Relaxed structures from a DFT study of the aqueous oxidation of the Ge-Si bond of GeHF2-SiH3 (a cluster model of SiGe) by peracetic acid; 3 further explicit waters, multistep oxidation

They can include metastable forms and fragments. Learned potentials proposed many of the starting structures.

The reactants' complex (2 C, 2 F, 1 Ge, 14 H, 6 O and 1 Si atoms, singlet), relaxed in B3LYP-D4 in a continuum of water:
26
pbc="F F F"
F -2.505 -0.443 -1.085
Ge -2.583 0.498 0.453
F -4.382 0.464 0.614
Si -1.932 2.76 0.029
O 0.053 0.414 0.072
O 0.824 0.5 1.265
C 1.176 -0.716 1.749
C 1.904 -0.571 3.05
O 0.915 -1.761 1.191
O -0.438 -2.39 -1.21
O 1.722 0.85 -1.814
O 1.273 -1.46 -3.127
H -2.128 -0.46 1.554
H -0.981 3.159 1.089
H -3.143 3.613 0.062
H -1.306 2.788 -1.311
H 0.662 -1.869 -2.459
H 1.259 -0.979 3.844
H 2.821 -1.176 3.008
H 2.144 0.475 3.274
H 0.014 -2.107 -0.386
H -1.206 -1.791 -1.265
H 1.618 0.032 -2.374
H 0.73 0.631 -0.673
H 2.038 -2.053 -3.171
H 1.452 1.592 -2.377

The products' complex (2 C, 2 F, 1 Ge, 14 H, 6 O and 1 Si atoms, singlet), relaxed in B3LYP-D4 in a continuum of water:
26
pbc="F F F"
F -2.73 0.389 1.703
Ge -2.096 -0.346 0.112
F -1.292 -0.924 -1.529
Si -0.196 -2.807 0.565
O -1.346 -1.698 0.991
O 1.159 1.235 -1.5
C 1.604 0.467 -2.357
C 2.919 0.674 -3.04
O 0.955 -0.612 -2.745
O -0.953 1.129 -0.007
O -0.066 2.269 2.057
O -1.128 0.583 3.874
H -3.466 -0.342 -0.539
H -0.692 -3.733 -0.482
H 0.109 -3.578 1.793
H 1.039 -2.141 0.086
H -1.585 0.989 4.627
H 3.383 1.609 -2.708
H 2.768 0.686 -4.13
H 3.579 -0.178 -2.809
H -1.826 0.416 3.204
H -0.172 1.084 -0.655
H -0.345 1.714 2.833
H -0.611 1.593 0.871
H 0.086 -0.715 -2.257
H 0.904 2.235 2.04

An intermediate (2 C, 2 F, 1 Ge, 14 H, 6 O and 1 Si atoms, singlet), relaxed in B3LYP-D4 in a continuum of water:
26
pbc="F F F"
F -1.788 -0.49 1.993
Ge -1.635 0.753 3.527
F -1.049 2.173 2.392
Si 1.929 -0.966 1.702
O -0.392 -2.179 -1.159
O 0.741 -1.822 -1.953
C 0.739 -0.531 -2.336
C 1.9 -0.233 -3.23
O -0.108 0.273 -1.99
O -2.336 2.744 0.157
O -2.21 0.303 -0.422
O 0.465 -1.638 1.277
H -0.108 0.253 3.748
H 2.281 -1.3 3.102
H 1.903 0.506 1.533
H 2.917 -1.569 0.779
H -1.389 0.143 -0.985
H 2.446 0.626 -2.813
H 2.568 -1.096 -3.337
H 1.504 0.059 -4.215
H -2.048 -0.08 0.491
H -1.836 2.677 1.009
H -1.805 3.315 -0.42
H -2.283 1.34 -0.27
H -0.361 -1.238 1.646
H -0.047 -2.023 -0.225

An intermediate (2 C, 2 F, 1 Ge, 14 H, 6 O and 1 Si atoms, singlet), relaxed in B3LYP-D4 in a continuum of water:
26
pbc="F F F"
F 3.946 -0.057 0.045
Ge 2.734 1.014 0.85
F 1.887 -0.302 1.786
Si 1.52 2.19 -0.88
O 0.017 0.921 -0.775
O -0.629 0.95 0.509
C -1.959 0.788 0.449
C -2.564 0.832 1.82
O -2.574 0.614 -0.589
O 1.239 -2.675 0.625
O -2.334 -2.049 -1.579
O 0.189 -1.538 -1.418
H 3.569 1.678 1.967
H 0.597 3.247 -0.393
H 2.777 3.065 -1.014
H 1.526 1.638 -2.264
H 0.606 -2.043 -0.626
H -3.353 1.599 1.827
H -3.036 -0.143 2.018
H -1.819 1.05 2.596
H 1.546 -1.89 1.128
H 2.042 -3.176 0.413
H -2.647 -1.153 -1.341
H -2.655 -2.203 -2.482
H 0.163 -0.537 -1.159
H -0.787 -1.824 -1.513

An intermediate (2 C, 2 F, 1 Ge, 14 H, 6 O and 1 Si atoms, singlet), relaxed in B3LYP-D4 in a continuum of water:
26
pbc="F F F"
F -1.775 1.478 1.911
Ge -1.942 0.956 0.115
F -2.001 0.129 -1.741
Si -0.758 2.799 -0.83
O -0.935 -0.642 0.411
O -0.344 -0.761 1.704
C 0.799 -0.06 1.84
C 1.365 -0.226 3.215
O 1.271 0.626 0.953
O -0.565 -3.034 -0.946
O 1.957 -0.021 -1.686
O -0.105 -1.171 -2.67
H -3.444 0.672 0.218
H -1.73 3.642 -1.573
H 0.267 2.293 -1.771
H -0.122 3.608 0.238
H -0.206 -2.016 -2.108
H 1.223 0.725 3.753
H 0.871 -1.034 3.769
H 2.444 -0.417 3.132
H -0.747 -2.314 -0.3
H 0.21 -3.502 -0.6
H 2.708 -0.629 -1.605
H 1.699 0.198 -0.764
H -0.889 -0.587 -2.347
H 0.749 -0.714 -2.317

An intermediate (2 C, 2 F, 1 Ge, 14 H, 6 O and 1 Si atoms, singlet), relaxed in B3LYP-D4 in a continuum of water:
26
pbc="F F F"
F 1.94 -0.16 -3.738
Ge 1.852 1.69 -3.138
F 2.651 1.244 -1.456
Si -0.367 2.505 0.81
O -0.615 0.827 0.537
O -1.423 0.319 1.62
C -0.818 -0.711 2.273
C -1.73 -1.25 3.329
O 0.289 -1.113 1.998
O -1.488 -0.862 -1.56
O 2.098 -0.98 -0.122
O 0.843 -1.792 -2.141
H 0.359 1.444 -2.561
H 0.429 2.886 -0.367
H 0.363 2.657 2.086
H -1.682 3.177 0.86
H -0.111 -1.453 -1.979
H -1.145 -1.414 4.245
H -2.108 -2.223 2.979
H -2.576 -0.58 3.525
H -1.245 -0.177 -0.902
H -1.891 -0.375 -2.296
H 1.447 -0.845 0.601
H 2.312 -0.086 -0.485
H 1.248 -1.193 -2.849
H 1.367 -1.536 -1.265

A reactant or product on its own (2 F, 1 Ge, 4 H, 1 O and 1 Si atoms, singlet), relaxed in B3LYP-D4 in a continuum of water:
9
pbc="F F F"
F 1.401 -1.99 -0.795
Ge 1.058 -1.034 0.643
F -0.324 -1.9 1.31
O 0.452 0.502 0.075
Si -0.914 1.194 -0.567
H 2.232 -0.984 1.592
H -0.508 2.5 -1.129
H -1.923 1.387 0.501
H -1.473 0.324 -1.629
